Relaxed structures: P-6m2 WN(0001) on Fm-3m Na2Te(111)

3 cells of WN(0001) on 1 of Na2Te(111), with [1-100] along [10-1]; the film is strained by +3.7% and +3.7% in the plane and −2.5% along its normal. The learned potential PET-MAD placed the film on the substrate, for up to three pairs of terminations. DFT then relaxed up to 6 Å on each side of the interface, with the rest of the substrate held and the rest of the film rigid, and the same atoms of each slab alone.

The interface (12 N, 10 Na, 5 Te and 12 W atoms), relaxed in r2SCAN+rVV10:
39
Lattice="5.1078 0 0 -2.5539 4.4234 0 0 0 44.8" pbc="T T F"
Na 2.556 1.477 7.204
Te 0.004 2.951 8.073
Na 0.007 0.006 9.174
Na -0.004 2.945 11.236
Te 0 0 12.284
Na 2.554 1.474 13.327
Na 0 0 15.412
Te 2.554 1.474 16.455
Na 0 2.949 17.498
Na 2.554 1.474 19.583
Te 0 2.949 20.625
Na 0.002 0.002 21.672
Na 0.013 2.962 23.845
Te 0.023 0.011 24.778
Na 2.595 1.479 26.174
N 3.451 0.016 28.075
N 0.906 1.482 28.074
N -1.659 2.953 28.075
W -0.8 1.477 29.188
W 1.745 2.958 29.186
W -0.81 4.421 29.187
N 0.895 1.471 30.678
N -1.662 2.945 30.678
N 0.893 4.423 30.678
W -0.813 1.464 32.035
W 1.741 2.94 32.035
W -0.815 4.414 32.036
N 0.891 1.467 33.397
N -1.663 2.941 33.397
N 0.891 4.416 33.397
W -0.802 1.47 34.865
W 1.752 2.945 34.865
W -0.802 4.419 34.865
N 0.899 1.471 36.17
N -1.655 2.945 36.17
N 0.899 4.42 36.17
W 1.75 0 37.593
W -0.804 1.474 37.593
W 1.75 2.949 37.593

The strained slab of P-6m2 WN(0001) alone (12 N and 12 W atoms), relaxed in r2SCAN+rVV10:
24
Lattice="5.1078 0 0 -2.5539 4.4234 0 0 0 23.04" pbc="T T F"
N 3.461 0.028 6.774
N 0.908 1.502 6.774
N -1.646 2.977 6.774
W 1.755 0.017 7.835
W -0.799 1.492 7.837
W 1.755 2.966 7.841
N 3.453 0.003 9.375
N 0.899 1.479 9.375
N -1.655 2.953 9.375
W -0.807 1.473 10.714
W 1.747 2.947 10.715
W -0.807 4.422 10.714
N 3.451 0.002 12.08
N 0.897 1.476 12.08
N -1.657 2.951 12.08
W 1.758 0.005 13.548
W -0.796 1.48 13.548
W 1.758 2.954 13.548
N 3.459 0.006 14.854
N 0.905 1.48 14.854
N -1.649 2.955 14.854
W 1.756 0.009 16.277
W -0.797 1.484 16.277
W 1.756 2.958 16.277

The interface (12 N, 10 Na, 5 Te and 12 W atoms), relaxed in r2SCAN+rVV10:
39
Lattice="5.1078 0 0 -2.5539 4.4234 0 0 0 44.8" pbc="T T F"
Na 2.556 1.477 6.731
Te 0.004 2.951 7.601
Na 0.007 0.006 8.701
Na -0.004 2.945 10.764
Te 0 0 11.812
Na 2.554 1.474 12.855
Na 0 0 14.94
Te 2.554 1.474 15.983
Na 0 2.949 17.025
Na 2.554 1.474 19.11
Te 0 2.949 20.153
Na -0.001 0.018 21.04
Na 0.018 3.048 23.575
Na 2.572 1.535 24.025
Te 0.019 0.096 24.079
W -0.09 1.548 26.593
W 2.469 3.128 26.61
W 2.466 0.116 26.806
N 4.281 0.124 28.05
N 1.593 1.723 28.005
N -0.962 2.937 28.011
W 2.464 0.117 29.307
W -0.041 1.589 29.418
W 2.504 3.059 29.424
N 4.18 0.114 30.834
N 1.668 1.56 30.818
N -0.884 3.084 30.821
W 2.507 0.112 32.208
W -0.047 1.586 32.208
W 2.507 3.061 32.208
N 4.21 0.111 33.517
N 1.656 1.586 33.517
N -0.898 3.06 33.517
W 2.507 0.113 35.088
W -0.047 1.587 35.088
W 2.507 3.062 35.088
N 4.21 0.117 36.154
N 1.656 1.591 36.154
N -0.898 3.066 36.154

The strained slab of P-6m2 WN(0001) alone (12 N and 12 W atoms), relaxed in r2SCAN+rVV10:
24
Lattice="5.1078 0 0 -2.5539 4.4234 0 0 0 23.04" pbc="T T F"
W -0.05 1.415 6.804
W 2.503 2.89 6.803
W -0.05 4.364 6.803
N 1.655 1.421 8.161
N -0.899 2.896 8.161
N 1.655 4.37 8.161
W -0.042 1.428 9.518
W 2.512 2.902 9.518
W -0.042 4.377 9.518
N 1.669 1.444 10.946
N -0.885 2.918 10.946
N 1.669 4.393 10.946
W -0.035 1.44 12.333
W 2.519 2.915 12.333
W -0.035 4.389 12.333
N 1.668 1.44 13.643
N -0.886 2.914 13.643
N 1.668 4.389 13.643
W -0.035 1.441 15.213
W 2.519 2.916 15.213
W -0.035 4.39 15.213
N 1.667 1.446 16.28
N -0.886 2.92 16.28
N 1.668 4.394 16.28
